Relaxed structures: Na2Li2Ba3SrH12

One point defect at a time was put into Na2Li2Ba3SrH12: Li vacancy; Li-on-Na antisite; Ba-on-Na antisite. The perfect cell has 40 atoms. Its lattice was held, and the atoms relaxed.

A neutral Li vacancy in Na2Li2Ba3SrH12 (P-4m2), 40-atom cell, relaxed in PBE (VASP):
39
Lattice="0 0 8.1854 0 -8.1854 0 8.181 4.0927 -4.0927" pbc="T T T"
Ba 6.186 -2.094 -2.102
Ba 6.174 2.096 -2.099
H 4.124 -4.15 -1.933
H 3.975 -2.173 -0.091
H 0.039 -6.187 0.028
H 4.089 -6.037 0.036
H 2.161 -4.186 -0.002
Na 0.019 -4.087 -0.01
Li 4.054 -4.097 -0.016
H 6.022 -4.041 0.002
H 6.291 -0.084 -0.028
H 2.042 0.05 -0.005
Na 4.159 -0.021 -0.017
H 8.066 1.943 -0.044
Sr 1.994 -6.231 1.875
H 4.02 -4.097 1.919
H 8.139 -0.004 1.93
H 0.107 -8.117 1.986
Ba 2.017 -2.011 2.012
Ba 6.181 -2.102 2.105
H 4.023 0.008 2.148
Ba 6.15 2.089 2.075
H 0.111 -4.131 2.156
H 0.186 -6.015 4.027
H 3.908 1.926 3.992
Li 0.043 -4.076 4.097
Na 3.97 -4.09 4.089
H 6.113 -4.135 4.082
H 4.194 -1.93 4.066
Na 0.032 0.009 4.083
Li 4.05 -0.015 4.087
H 6.017 0.052 4.091
H 2.166 -0.197 4.214
H 1.895 -3.789 4.32
H 4.096 0.015 6.01
Ba 2.023 -6.175 6.16
Sr 1.971 -1.956 6.206
H 0.043 -0.052 6.18
H 0.098 -1.998 8.113

A neutral Li-on-Na antisite in Na2Li2Ba3SrH12 (P-4m2), 40-atom cell, relaxed in PBE (VASP):
{"group": "Fmm2", "cell": {"a": 11.576, "b": 11.576, "c": 16.362}, "sites": [["Ba", "8c", 0, 0.2464, 0.8735], ["Ba", "8c", 0, 0.2499, 0.1252], ["Ba", "8d", 0.2476, 0, 0.8746], ["H", "4a", 0, 0, 0.1183], ["H", "4a", 0, 0, 0.3824], ["H", "4a", 0, 0, 0.6278], ["H", "4a", 0, 0, 0.8711], ["H", "8b", 0.25, 0.25, 0.1321], ["H", "8b", 0.25, 0.25, 0.3676], ["H", "16e", 0.1181, 0.1185, 0.9983], ["H", "16e", 0.1209, 0.1158, 0.5064], ["H", "16e", 0.125, 0.1218, 0.747], ["H", "16e", 0.1345, 0.1302, 0.2479], ["Li", "4a", 0, 0, 0.0027], ["Li", "4a", 0, 0, 0.5036], ["Li", "4a", 0, 0, 0.7473], ["Li", "8b", 0.25, 0.25, 0.2475], ["Na", "4a", 0, 0, 0.2489], ["Na", "8b", 0.25, 0.25, 0.0013], ["Sr", "8d", 0.2416, 0, 0.628]]}

A neutral Ba-on-Na antisite in Na2Li2Ba3SrH12 (P-4m2), 40-atom cell, spin-polarized, relaxed in PBE (VASP):
40
Lattice="0 0 8.1854 0 -8.1854 0 8.181 4.0927 -4.0927" pbc="T T T"
H 8.165 -4.032 -2.137
H 4.006 -3.842 -1.986
Ba 6.192 2.02 -2.048
Ba 6.142 -2.014 -1.894
H 8.157 -0.011 -1.946
H 4.184 -6.059 -0.458
H 8.108 -1.907 -0.069
H 0.084 -6.214 -0.004
Li 4.069 -4.23 0.014
Na 0.022 -4.075 0.005
H 2.154 -4.042 0.032
H 6.047 -4.082 0.09
H 6.285 0.008 0.053
Na 4.101 0.068 0.113
H 4.055 -2.19 0.212
H 1.964 0.048 0.154
H 3.904 -5.109 1.701
Sr 1.737 -6.083 1.965
Ba 6.396 -1.9 1.979
Ba 6.251 1.983 2.027
Ba 1.861 -1.781 2.069
H 4.234 -0.349 2.251
Ba 4.142 -3.719 3.638
H 2.132 0.479 3.724
H 1.884 -4.511 3.916
Li 0.101 -4.053 4.068
H 0.001 -2.134 4.063
H 6.037 -0.101 4.125
Li 3.978 0.021 4.102
H 6.419 -4.147 4.229
Na 0.064 0.012 4.154
H 3.03 -1.703 4.342
H 4.31 2.008 4.29
H 0.183 -4.038 6.015
Ba 2.139 -6.121 6.059
H 3.989 -0.151 6.105
H 0.249 -0.037 6.263
Sr 2.084 -2.021 6.483
H 0.076 -1.914 8.13
Li 0.042 -8.126 8.162
